Relaxed structures from a DFT study of the C11b MoSi2(110) / 15.5 O atoms per nm² / C11b MoSi2(110) junction

They can include metastable forms and reference structures, such as a clean host or a free molecule. Learned potentials proposed many of the starting structures, and made any amorphous part.

The stack (Mo42O11Si84), relaxed in r2SCAN under constraints:
137
Lattice="9.0348 0 0 4.4962 7.8366 0 0 0 39" pbc="T T F"
Si 1.114 0.645 6.5
Si 5.632 0.645 6.5
Mo 3.383 1.959 6.5
Mo 7.9 1.959 6.5
Si 5.651 3.273 6.5
Si 10.169 3.273 6.5
Si 3.362 4.564 6.5
Si 7.88 4.564 6.5
Mo 5.631 5.877 6.5
Mo 10.148 5.877 6.5
Si 7.899 7.191 6.5
Si 12.417 7.191 6.5
Mo 0 0 8.764
Mo 4.517 0 8.764
Si 2.268 1.314 8.764
Si 6.786 1.314 8.764
Si 4.497 2.604 8.764
Si 9.014 2.604 8.764
Mo 2.248 3.918 8.764
Mo 6.765 3.918 8.764
Si 4.517 5.232 8.764
Si 9.034 5.232 8.764
Si 6.745 6.523 8.764
Si 11.262 6.523 8.764
Si 1.117 0.646 11.029
Si 5.635 0.645 11.014
Mo 3.377 1.954 11.027
Mo 7.9 1.962 11.019
Si 5.651 3.271 11.022
Si 10.162 3.265 11.029
Si 3.364 4.566 11.018
Si 7.884 4.568 11.023
Mo 5.634 5.875 11.02
Mo 10.146 5.878 11.016
Si 7.891 7.188 11.039
Si 12.421 7.193 11.059
Mo 4.51 0.001 13.281
Si 6.78 1.307 13.303
Si 4.499 2.598 13.263
Si 9.028 2.577 13.32
Mo 2.257 3.91 13.271
Mo 6.781 3.919 13.263
Si 4.528 5.23 13.298
Si 9.036 5.224 13.289
Si 6.721 6.543 13.341
Si 11.265 6.523 13.295
Mo 13.506 7.817 13.267
Si 2.24 1.3 13.37
Si 5.657 3.3 15.438
Si 3.327 4.591 15.444
Si 5.616 0.604 15.54
Si 10.195 3.18 15.508
Si 7.943 4.568 15.511
Mo 10.172 5.876 15.482
Si 7.913 7.198 15.481
Si 12.399 7.303 15.485
Mo 3.444 1.997 15.599
Mo 7.81 2.045 15.608
Mo 5.642 5.801 15.613
O 5.547 6.012 17.516
Si 2.79 0.805 17.783
Si 6.636 2.014 17.841
Si 9.08 1.994 17.764
O 10.317 5.893 17.772
Si 3.957 3.02 17.856
O 1.098 0.701 18.219
O 5.817 0.644 18.276
O 5.547 3.176 18.27
O 9.916 3.318 18.252
O 12.494 7.167 18.48
O 7.791 7.276 18.549
O 3.232 4.364 18.569
Si 10.592 4.638 18.841
Si 5.023 6.765 18.847
Si 10.889 7.084 18.872
O 3.326 1.915 18.958
O 7.888 2.048 18.984
Mo 7.881 7.165 20.448
Mo 3.482 4.655 20.718
Mo 10.204 5.956 21.083
Si 5.659 0.718 21.243
Mo 3.415 1.991 21.233
Mo 7.93 2.029 21.249
Si 5.658 3.373 21.177
Si 7.928 4.643 21.178
Mo 5.646 6.006 21.226
Si 1.205 0.729 21.25
Si 10.198 3.32 21.263
Si 12.439 7.283 21.296
Si 11.366 5.234 23.283
Si 9.004 6.626 23.325
Mo 2.304 0.048 23.421
Mo 6.804 0.056 23.428
Si 4.545 1.315 23.407
Si 9.07 1.326 23.412
Si 2.29 2.705 23.414
Si 6.784 2.716 23.384
Mo 4.534 3.974 23.414
Mo 9.052 3.984 23.417
Si 6.817 5.267 23.406
Si 4.54 6.599 23.423
Si 3.415 0.692 25.646
Mo 1.164 2.011 25.634
Mo 5.678 2.014 25.631
Si 3.428 3.334 25.643
Si 7.944 3.331 25.645
Si 5.661 4.614 25.639
Si 10.184 4.623 25.622
Mo 3.409 5.93 25.639
Mo 7.927 5.929 25.643
Si 5.678 7.247 25.641
Si 10.185 7.233 25.628
Si 7.929 0.694 25.653
Mo 2.296 0.053 27.903
Mo 6.813 0.053 27.903
Si 4.564 1.367 27.903
Si 9.081 1.367 27.903
Si 2.275 2.657 27.903
Si 6.793 2.657 27.903
Mo 4.544 3.971 27.903
Mo 9.061 3.971 27.903
Si 6.812 5.285 27.903
Si 11.329 5.285 27.903
Si 4.523 6.576 27.903
Si 9.041 6.576 27.903
Si 3.41 0.698 30.167
Si 7.927 0.698 30.167
Mo 1.161 2.012 30.167
Mo 5.678 2.012 30.167
Si 3.429 3.326 30.167
Si 7.947 3.326 30.167
Si 5.658 4.617 30.167
Si 10.175 4.617 30.167
Mo 3.409 5.93 30.167
Mo 7.926 5.93 30.167
Si 5.677 7.244 30.167
Si 10.195 7.244 30.167

The stack (Mo42O11Si84), relaxed in r2SCAN under constraints:
137
Lattice="9.0348 0 0 4.4962 7.8366 0 0 0 39" pbc="T T F"
Si 1.114 0.645 6.5
Si 5.632 0.645 6.5
Mo 3.383 1.959 6.5
Mo 7.9 1.959 6.5
Si 5.651 3.273 6.5
Si 10.169 3.273 6.5
Si 3.362 4.564 6.5
Si 7.88 4.564 6.5
Mo 5.631 5.877 6.5
Mo 10.148 5.877 6.5
Si 7.899 7.191 6.5
Si 12.417 7.191 6.5
Mo 0 0 8.764
Mo 4.517 0 8.764
Si 2.268 1.314 8.764
Si 6.786 1.314 8.764
Si 4.497 2.604 8.764
Si 9.014 2.604 8.764
Mo 2.248 3.918 8.764
Mo 6.765 3.918 8.764
Si 4.517 5.232 8.764
Si 9.034 5.232 8.764
Si 6.745 6.523 8.764
Si 11.262 6.523 8.764
Si 5.633 0.645 11.023
Si 1.123 0.656 11.044
Mo 3.383 1.958 11.011
Mo 7.905 1.963 11.016
Si 5.646 3.271 11.024
Si 10.165 3.269 11.033
Si 7.892 4.567 11.034
Mo 5.634 5.881 11.009
Mo 10.148 5.876 11.013
Si 7.895 7.189 11.022
Si 12.413 7.19 11.03
Si 3.36 4.563 11.055
Mo 9.004 7.83 13.243
Mo 9.028 0.013 13.28
Si 6.786 1.317 13.263
Si 4.493 2.589 13.306
Si 9.047 2.629 13.341
Mo 2.282 3.938 13.257
Mo 6.766 3.918 13.267
Si 4.522 5.236 13.275
Si 9.035 5.2 13.345
Si 6.744 6.536 13.281
Si 11.247 6.528 13.317
Si 2.256 1.352 13.377
Si 5.644 0.599 15.432
Si 1.11 0.675 15.548
Si 5.65 3.311 15.459
Si 3.343 4.611 15.473
Mo 5.594 5.881 15.482
Mo 10.095 5.93 15.515
Si 7.857 7.149 15.474
Si 12.425 7.217 15.508
Mo 3.464 1.85 15.596
Mo 7.848 1.954 15.585
Si 7.846 4.566 15.563
O 3.023 3.795 16.943
O 10.455 5.712 17.702
Si 9.114 1.929 17.819
Si 6.657 1.999 17.795
O 5.339 5.758 17.789
Si 3.859 0.791 17.87
O 5.675 0.604 18.214
O 0.958 0.618 18.31
O 5.651 3.206 18.258
O 9.976 3.201 18.284
Si 11.192 4.256 18.319
O 7.986 7.1 18.4
O 12.339 7.232 18.484
Si 4.938 4.517 18.869
Si 10.774 6.892 18.893
Si 4.907 7.019 18.88
O 7.836 2.043 18.983
O 3.424 1.516 19.289
Mo 7.8 7.484 20.335
Mo 3.257 4.801 20.518
Si 10.077 3.577 21.214
Si 7.837 4.859 21.172
Mo 5.588 6.217 21.175
Mo 10.049 6.218 21.219
Si 1.08 0.928 21.319
Si 5.561 0.915 21.337
Mo 3.303 2.184 21.291
Mo 7.816 2.215 21.278
Si 5.53 3.565 21.269
Si 12.326 7.433 21.337
Si 11.233 5.456 23.331
Si 2.138 2.933 23.42
Si 6.673 2.922 23.437
Mo 4.405 4.191 23.442
Si 6.693 5.489 23.418
Si 4.44 6.792 23.423
Si 8.873 6.85 23.366
Mo 2.173 0.264 23.485
Mo 6.689 0.266 23.488
Si 4.409 1.531 23.458
Si 8.936 1.539 23.453
Mo 8.918 4.197 23.457
Si 10.055 4.844 25.647
Si 3.285 0.917 25.686
Si 7.805 0.912 25.691
Mo 5.549 2.237 25.68
Mo 10.07 2.231 25.682
Si 3.296 3.55 25.67
Si 7.817 3.553 25.679
Si 5.528 4.837 25.662
Mo 7.796 6.147 25.69
Mo 12.314 6.147 25.684
Si 5.545 7.466 25.673
Si 10.054 7.452 25.664
Mo 2.167 0.273 27.939
Mo 6.684 0.273 27.939
Si 4.435 1.586 27.939
Si 8.953 1.586 27.939
Si 2.146 2.877 27.939
Si 6.664 2.877 27.939
Mo 4.415 4.191 27.939
Mo 8.932 4.191 27.939
Si 6.683 5.505 27.939
Si 11.201 5.505 27.939
Si 4.395 6.795 27.939
Si 8.912 6.795 27.939
Si 3.281 0.918 30.203
Si 7.799 0.918 30.203
Mo 5.55 2.232 30.203
Mo 10.067 2.232 30.203
Si 3.301 3.546 30.203
Si 7.818 3.546 30.203
Si 5.529 4.836 30.203
Si 10.047 4.836 30.203
Mo 7.798 6.15 30.203
Mo 12.315 6.15 30.203
Si 5.549 7.464 30.203
Si 10.066 7.464 30.203

The stack (Mo42O11Si84), relaxed in r2SCAN under constraints:
137
Lattice="9.0348 0 0 4.4962 7.8366 0 0 0 39" pbc="T T F"
Si 1.114 0.645 6.5
Si 5.632 0.645 6.5
Mo 3.383 1.959 6.5
Mo 7.9 1.959 6.5
Si 5.651 3.273 6.5
Si 10.169 3.273 6.5
Si 3.362 4.564 6.5
Si 7.88 4.564 6.5
Mo 5.631 5.877 6.5
Mo 10.148 5.877 6.5
Si 7.899 7.191 6.5
Si 12.417 7.191 6.5
Mo 0 0 8.764
Mo 4.517 0 8.764
Si 2.268 1.314 8.764
Si 6.786 1.314 8.764
Si 4.497 2.604 8.764
Si 9.014 2.604 8.764
Mo 2.248 3.918 8.764
Mo 6.765 3.918 8.764
Si 4.517 5.232 8.764
Si 9.034 5.232 8.764
Si 6.745 6.523 8.764
Si 11.262 6.523 8.764
Si 5.635 0.646 11.021
Si 1.118 0.652 11.037
Mo 3.384 1.955 11.014
Mo 7.905 1.963 11.024
Si 5.649 3.275 11.019
Si 10.163 3.271 11.027
Si 7.89 4.569 11.035
Mo 5.632 5.88 11.01
Mo 10.146 5.88 11.019
Si 7.897 7.188 11.029
Si 12.413 7.188 11.022
Si 3.361 4.563 11.057
Mo 4.507 0 13.266
Mo 9.025 0.006 13.271
Si 6.775 1.309 13.276
Si 2.26 1.351 13.324
Si 4.507 2.6 13.285
Mo 2.28 3.93 13.257
Mo 6.767 3.923 13.267
Si 4.513 5.233 13.296
Si 9.05 5.204 13.35
Si 6.742 6.537 13.285
Si 11.255 6.522 13.319
Si 9.034 2.629 13.367
Si 5.628 0.602 15.505
Si 1.082 0.759 15.465
Si 5.658 3.33 15.469
Si 3.328 4.518 15.464
Si 7.917 4.508 15.526
Mo 5.615 5.898 15.525
Mo 10.147 5.912 15.544
Si 7.902 7.131 15.474
Si 12.422 7.21 15.503
Mo 3.451 1.874 15.639
Mo 7.814 1.937 15.581
O 5.584 5.907 17.552
Si 9.116 1.972 17.748
Si 2.807 0.793 17.846
Si 6.652 1.985 17.836
O 10.344 5.868 17.762
Si 3.977 3.01 17.862
O 9.984 3.291 18.14
O 5.845 0.616 18.289
O 1.116 0.676 18.303
O 5.568 3.147 18.28
O 12.521 7.136 18.495
O 3.25 4.339 18.614
O 7.813 7.251 18.583
Si 10.6 4.597 18.83
Si 5.052 6.689 18.827
Si 10.919 7.054 18.878
O 3.361 1.905 18.99
O 7.921 2.048 18.964
Mo 7.908 7.121 20.474
Mo 3.52 4.621 20.743
Mo 10.233 5.907 21.075
Si 1.233 0.681 21.247
Si 5.69 0.675 21.243
Mo 3.445 1.95 21.239
Mo 7.959 1.989 21.246
Si 5.688 3.326 21.177
Si 7.95 4.598 21.182
Mo 5.669 5.958 21.245
Si 10.223 3.271 21.257
Si 12.469 7.247 21.293
Si 11.394 5.195 23.287
Si 9.034 6.584 23.324
Mo 2.334 0.007 23.424
Mo 6.834 0.015 23.429
Si 4.576 1.272 23.411
Si 9.1 1.285 23.411
Si 2.318 2.664 23.414
Si 6.814 2.673 23.384
Mo 4.564 3.931 23.417
Mo 9.083 3.942 23.415
Si 6.848 5.223 23.414
Si 4.566 6.56 23.428
Si 3.445 0.65 25.647
Mo 1.193 1.97 25.635
Mo 5.707 1.972 25.633
Si 3.457 3.292 25.645
Si 7.973 3.289 25.647
Si 5.691 4.572 25.643
Si 10.213 4.581 25.624
Mo 3.439 5.889 25.64
Mo 7.957 5.886 25.645
Si 5.708 7.205 25.643
Si 10.214 7.191 25.63
Si 7.959 0.653 25.655
Mo 2.325 0.011 27.905
Mo 6.843 0.011 27.905
Si 4.594 1.325 27.905
Si 9.111 1.325 27.905
Si 2.305 2.616 27.905
Si 6.822 2.616 27.905
Mo 4.573 3.929 27.905
Mo 9.091 3.929 27.905
Si 6.842 5.243 27.905
Si 11.359 5.243 27.905
Si 4.553 6.534 27.905
Si 9.07 6.534 27.905
Si 3.439 0.656 30.169
Si 7.957 0.656 30.169
Mo 1.19 1.97 30.169
Mo 5.708 1.97 30.169
Si 3.459 3.284 30.169
Si 7.976 3.284 30.169
Si 5.687 4.575 30.169
Si 10.205 4.575 30.169
Mo 3.439 5.889 30.169
Mo 7.956 5.889 30.169
Si 5.707 7.202 30.169
Si 10.224 7.202 30.169

The stack (Mo44O11Si88), relaxed in r2SCAN under constraints:
143
Lattice="9.0348 0 0 4.4962 7.8366 0 0 0 39" pbc="T T F"
Si 1.114 0.645 6.5
Si 5.632 0.645 6.5
Mo 3.383 1.959 6.5
Mo 7.9 1.959 6.5
Si 5.651 3.273 6.5
Si 10.169 3.273 6.5
Si 3.362 4.564 6.5
Si 7.88 4.564 6.5
Mo 5.631 5.877 6.5
Mo 10.148 5.877 6.5
Si 7.899 7.191 6.5
Si 12.417 7.191 6.5
Mo 0 0 8.764
Mo 4.517 0 8.764
Si 2.268 1.314 8.764
Si 6.786 1.314 8.764
Si 4.497 2.604 8.764
Si 9.014 2.604 8.764
Mo 2.248 3.918 8.764
Mo 6.765 3.918 8.764
Si 4.517 5.232 8.764
Si 9.034 5.232 8.764
Si 6.745 6.523 8.764
Si 11.262 6.523 8.764
Si 1.12 0.649 11.013
Si 5.631 0.65 11.023
Mo 3.385 1.963 11.009
Mo 7.896 1.965 11.016
Si 5.65 3.275 11.049
Si 10.166 3.275 11.044
Si 3.37 4.566 11.042
Si 7.881 4.563 11.038
Mo 5.634 5.869 11.013
Mo 10.146 5.875 11.015
Si 7.897 7.189 11.039
Si 12.411 7.183 11.024
Mo 4.503 7.832 13.224
Mo 4.51 0.011 13.264
Si 2.263 1.322 13.286
Si 6.788 1.296 13.288
Si 4.507 2.608 13.302
Si 9.022 2.61 13.303
Mo 2.249 3.915 13.282
Mo 6.764 3.911 13.328
Si 9.016 5.238 13.319
Si 6.737 6.511 13.284
Si 11.241 6.515 13.288
Si 4.499 5.213 13.357
Mo 7.932 1.923 15.449
Si 7.807 7.225 15.444
Si 12.446 7.19 15.409
Si 1.124 0.675 15.465
Mo 3.385 1.942 15.51
Si 10.187 3.323 15.543
Mo 10.123 5.884 15.467
Mo 5.587 5.966 15.522
Si 5.645 0.674 15.643
Si 5.618 3.167 15.591
Si 7.954 4.571 15.693
Si 3.262 4.642 15.761
O 10.351 7.46 17.074
Si 7.023 3.326 17.527
Mo 4.658 4.003 17.776
Si 3.106 1.447 17.881
O 8.07 2.035 17.874
Si 5.008 6.444 17.912
Mo 7.32 5.655 17.961
O 8.07 7.708 18.408
Si 9.667 7.314 18.524
O 1.609 1.434 18.577
O 4.14 2.229 18.987
O 2.738 4.542 18.955
O 9.472 5.799 19.018
Si 9.211 1.999 19.06
O 5.927 0.425 19.536
O 9.43 3.459 19.663
Si 6.369 4.513 19.946
Si 10.43 4.729 19.914
O 8.734 1.029 20.26
Si 5.1 1.669 20.268
O 6.444 2.742 20.293
Mo 5.347 7.182 20.298
Mo 3.987 5.27 20.369
Si 6.672 2.702 22.194
Si 2.166 0.047 22.389
Mo 8.868 1.323 22.421
Si 2.093 2.649 22.424
Si 4.37 3.831 22.411
Si 8.783 3.966 22.415
Mo 6.559 5.277 22.397
Mo 11.06 5.258 22.393
Si 8.877 6.602 22.42
Si 6.54 0.058 22.452
Si 4.202 6.646 22.474
Mo 4.364 1.349 22.558
Si 9.964 2.011 24.647
Si 5.472 4.638 24.619
Si 7.69 5.927 24.645
Si 3.196 0.699 24.705
Si 7.735 0.729 24.65
Si 5.474 2.019 24.671
Mo 3.19 3.337 24.668
Mo 7.726 3.324 24.701
Si 9.969 4.627 24.654
Si 12.201 5.916 24.69
Mo 5.431 7.245 24.669
Mo 9.966 7.223 24.698
Si 2.061 0.047 26.939
Si 6.584 0.05 26.934
Mo 4.333 1.366 26.945
Mo 8.851 1.356 26.945
Si 2.078 2.674 26.933
Si 6.6 2.677 26.936
Si 4.315 3.968 26.925
Si 8.828 3.965 26.919
Mo 6.574 5.283 26.942
Si 4.328 6.59 26.928
Si 8.843 6.588 26.935
Mo 11.096 5.275 26.951
Si 3.216 0.716 29.199
Si 7.733 0.716 29.199
Si 5.445 2.006 29.199
Si 9.962 2.006 29.199
Mo 3.196 3.32 29.199
Mo 7.713 3.32 29.199
Si 5.464 4.634 29.199
Si 9.982 4.634 29.199
Si 7.693 5.925 29.199
Si 12.21 5.925 29.199
Mo 5.444 7.238 29.199
Mo 9.961 7.238 29.199
Si 2.062 0.047 31.463
Si 6.579 0.047 31.463
Mo 4.33 1.361 31.463
Mo 8.848 1.361 31.463
Si 2.081 2.675 31.463
Si 6.599 2.675 31.463
Si 4.31 3.966 31.463
Si 8.827 3.966 31.463
Mo 6.578 5.279 31.463
Mo 11.096 5.279 31.463
Si 4.329 6.593 31.463
Si 8.847 6.593 31.463

The stack (Mo42O11Si84), relaxed in r2SCAN under constraints:
137
Lattice="9.0348 0 0 4.4962 7.8366 0 0 0 39" pbc="T T F"
Si 1.114 0.645 6.5
Si 5.632 0.645 6.5
Mo 3.383 1.959 6.5
Mo 7.9 1.959 6.5
Si 5.651 3.273 6.5
Si 10.169 3.273 6.5
Si 3.362 4.564 6.5
Si 7.88 4.564 6.5
Mo 5.631 5.877 6.5
Mo 10.148 5.877 6.5
Si 7.899 7.191 6.5
Si 12.417 7.191 6.5
Mo 0 0 8.764
Mo 4.517 0 8.764
Si 2.268 1.314 8.764
Si 6.786 1.314 8.764
Si 4.497 2.604 8.764
Si 9.014 2.604 8.764
Mo 2.248 3.918 8.764
Mo 6.765 3.918 8.764
Si 4.517 5.232 8.764
Si 9.034 5.232 8.764
Si 6.745 6.523 8.764
Si 11.262 6.523 8.764
Si 1.119 0.65 11.033
Si 5.638 0.645 11.018
Mo 3.377 1.956 11.01
Mo 7.901 1.964 11.01
Si 5.648 3.272 11.027
Si 3.366 4.568 11.03
Si 7.887 4.566 11.025
Mo 5.633 5.874 11.014
Mo 10.148 5.875 11.001
Si 7.887 7.186 11.035
Si 10.166 3.267 11.053
Si 12.419 7.191 11.062
Mo 9.017 7.824 13.241
Si 6.779 1.309 13.298
Si 4.484 2.595 13.254
Si 9.023 2.582 13.331
Mo 6.775 3.916 13.261
Mo 11.286 3.926 13.274
Si 9.032 5.223 13.294
Si 6.722 6.539 13.316
Si 11.266 6.521 13.299
Mo 13.501 7.826 13.254
Si 2.237 1.292 13.392
Si 4.515 5.226 13.353
Si 5.61 3.278 15.403
Si 5.591 0.616 15.495
Mo 3.395 1.933 15.502
Si 10.19 3.211 15.511
Si 7.907 4.614 15.516
Mo 5.642 5.849 15.544
Mo 10.153 5.895 15.475
Si 7.875 7.211 15.46
Si 12.367 7.313 15.479
Mo 7.8 2.07 15.647
Si 3.344 4.545 15.643
Si 4.469 4.516 17.717
Si 9.079 2.186 17.84
O 5.347 5.968 17.815
O 10.193 5.968 17.765
Si 2.935 1.129 17.89
Si 6.554 2.152 17.874
O 1.167 0.802 18.178
O 5.751 0.791 18.323
O 5.498 3.375 18.286
O 10.032 3.416 18.395
O 8 7.365 18.36
Si 9.634 7.195 18.782
O 3.248 4.654 18.865
O 7.825 2.32 19.009
Si 10.613 4.833 18.951
Si 5.193 7.14 18.998
O 12.642 7.548 19.045
O 3.216 1.665 19.436
Mo 7.644 7.681 20.588
Si 12.237 7.609 20.711
Mo 3.335 5.001 21.111
Mo 10 6.231 21.103
Mo 7.765 2.342 21.339
Si 5.508 3.648 21.283
Si 7.758 4.967 21.276
Si 5.54 0.984 21.392
Mo 3.249 2.307 21.426
Si 10.017 3.607 21.352
Mo 5.534 6.299 21.402
Si 0.946 1.022 21.478
Si 8.837 6.947 23.363
Si 8.864 1.64 23.55
Si 2.096 3.048 23.547
Si 6.616 3.029 23.497
Mo 4.369 4.299 23.54
Mo 8.888 4.311 23.527
Si 6.655 5.588 23.545
Si 11.154 5.599 23.472
Si 4.331 6.943 23.488
Mo 2.149 0.375 23.562
Mo 6.646 0.364 23.557
Si 4.387 1.619 23.553
Si 5.504 7.56 25.746
Si 10.013 7.564 25.732
Si 3.244 1.011 25.769
Si 7.755 1.017 25.776
Mo 5.506 2.34 25.758
Mo 10.02 2.336 25.759
Si 3.252 3.655 25.772
Si 7.773 3.655 25.764
Si 5.501 4.943 25.772
Si 10.008 4.948 25.753
Mo 7.759 6.248 25.777
Mo 12.281 6.245 25.76
Mo 2.125 0.378 28.025
Mo 6.643 0.378 28.025
Si 4.394 1.692 28.025
Si 8.911 1.692 28.025
Si 2.105 2.983 28.025
Si 6.622 2.983 28.025
Mo 4.373 4.297 28.025
Mo 8.891 4.297 28.025
Si 6.642 5.611 28.025
Si 11.159 5.611 28.025
Si 4.353 6.901 28.025
Si 8.87 6.901 28.025
Si 3.24 1.024 30.289
Si 7.757 1.024 30.289
Mo 5.508 2.338 30.289
Mo 10.026 2.338 30.289
Si 3.259 3.651 30.289
Si 7.777 3.651 30.289
Si 5.488 4.942 30.289
Si 10.005 4.942 30.289
Mo 7.756 6.256 30.289
Mo 12.274 6.256 30.289
Si 5.507 7.57 30.289
Si 10.025 7.57 30.289

The stack (Mo42O11Si84), relaxed in r2SCAN under constraints:
137
Lattice="9.0348 0 0 4.4962 7.8366 0 0 0 39" pbc="T T F"
Si 1.114 0.645 6.5
Si 5.632 0.645 6.5
Mo 3.383 1.959 6.5
Mo 7.9 1.959 6.5
Si 5.651 3.273 6.5
Si 10.169 3.273 6.5
Si 3.362 4.564 6.5
Si 7.88 4.564 6.5
Mo 5.631 5.877 6.5
Mo 10.148 5.877 6.5
Si 7.899 7.191 6.5
Si 12.417 7.191 6.5
Mo 0 0 8.764
Mo 4.517 0 8.764
Si 2.268 1.314 8.764
Si 6.786 1.314 8.764
Si 4.497 2.604 8.764
Si 9.014 2.604 8.764
Mo 2.248 3.918 8.764
Mo 6.765 3.918 8.764
Si 4.517 5.232 8.764
Si 9.034 5.232 8.764
Si 6.745 6.523 8.764
Si 11.262 6.523 8.764
Si 5.638 0.646 11.019
Si 1.118 0.652 11.043
Mo 3.382 1.956 11.015
Mo 7.907 1.962 11.019
Si 5.65 3.273 11.018
Si 10.163 3.27 11.034
Si 7.895 4.568 11.032
Mo 5.632 5.88 11.009
Mo 10.147 5.878 11.017
Si 7.895 7.186 11.024
Si 12.413 7.188 11.03
Si 3.36 4.565 11.059
Mo 9.011 7.833 13.248
Mo 9.024 0.004 13.278
Si 2.258 1.349 13.33
Si 6.789 1.309 13.274
Si 4.508 2.599 13.278
Mo 2.29 3.933 13.262
Mo 6.774 3.917 13.252
Si 4.513 5.226 13.305
Si 6.742 6.528 13.287
Si 11.256 6.523 13.328
Si 9.044 2.628 13.369
Si 9.05 5.202 13.352
Si 5.676 3.312 15.434
Si 5.627 0.615 15.468
Si 1.084 0.702 15.506
Mo 3.446 1.889 15.523
Si 7.864 4.541 15.548
Si 3.308 4.604 15.523
Mo 5.614 5.891 15.485
Si 7.852 7.176 15.451
Si 12.428 7.206 15.548
Mo 7.845 1.939 15.607
Mo 10.087 5.94 15.558
Si 4.041 3.371 17.538
O 10.033 5.97 17.743
O 3.271 1.935 17.807
O 5.623 6.043 17.809
Si 6.605 1.964 17.858
Si 9.084 2.099 17.885
O 5.543 3.185 18.158
O 5.712 0.666 18.341
O 9.902 3.466 18.271
O 7.771 4.819 18.398
O 12.285 7.092 18.383
O 1.066 0.955 18.488
O 3.517 4.557 18.601
Si 9.35 4.889 18.876
Si 4.363 6.034 18.9
Si 10.695 7.04 18.885
O 7.798 2.082 19.047
Si 2.59 1.118 19.114
Si 6.768 5.906 19.085
Mo 3.134 4.417 20.658
Mo 7.714 7.241 20.782
Mo 10.038 5.973 21.09
Mo 5.275 5.915 21.215
Si 0.921 0.672 21.325
Si 5.417 0.761 21.318
Mo 7.675 1.948 21.317
Si 5.452 3.355 21.273
Si 12.18 7.262 21.308
Si 9.9 3.348 21.377
Mo 3.139 2.058 21.457
Si 6.517 2.718 23.426
Si 6.57 5.223 23.352
Si 11.058 5.217 23.366
Si 8.749 6.541 23.371
Mo 6.551 0.011 23.504
Si 4.298 1.238 23.512
Si 8.8 1.278 23.475
Si 1.991 2.712 23.537
Mo 8.761 3.947 23.514
Mo 4.241 3.965 23.472
Si 4.261 6.555 23.471
Mo 6.524 7.831 23.494
Si 3.138 0.656 25.709
Si 7.652 0.664 25.711
Mo 5.403 1.985 25.704
Mo 9.919 1.978 25.707
Si 3.157 3.308 25.707
Si 7.656 3.298 25.703
Si 5.392 4.596 25.662
Si 9.898 4.593 25.679
Mo 7.644 5.9 25.719
Mo 12.163 5.901 25.722
Si 5.394 7.205 25.699
Si 9.903 7.198 25.69
Mo 2.017 0.02 27.965
Mo 6.534 0.02 27.965
Si 4.286 1.334 27.965
Si 8.803 1.334 27.965
Si 1.997 2.625 27.965
Si 6.514 2.625 27.965
Mo 4.265 3.938 27.965
Mo 8.783 3.938 27.965
Si 6.534 5.252 27.965
Si 11.051 5.252 27.965
Si 4.245 6.543 27.965
Si 8.762 6.543 27.965
Si 3.131 0.665 30.23
Si 7.649 0.665 30.23
Mo 5.4 1.979 30.23
Mo 9.917 1.979 30.23
Si 3.151 3.293 30.23
Si 7.668 3.293 30.23
Si 5.379 4.584 30.23
Si 9.897 4.584 30.23
Mo 7.648 5.898 30.23
Mo 12.165 5.898 30.23
Si 5.399 7.211 30.23
Si 9.916 7.211 30.23
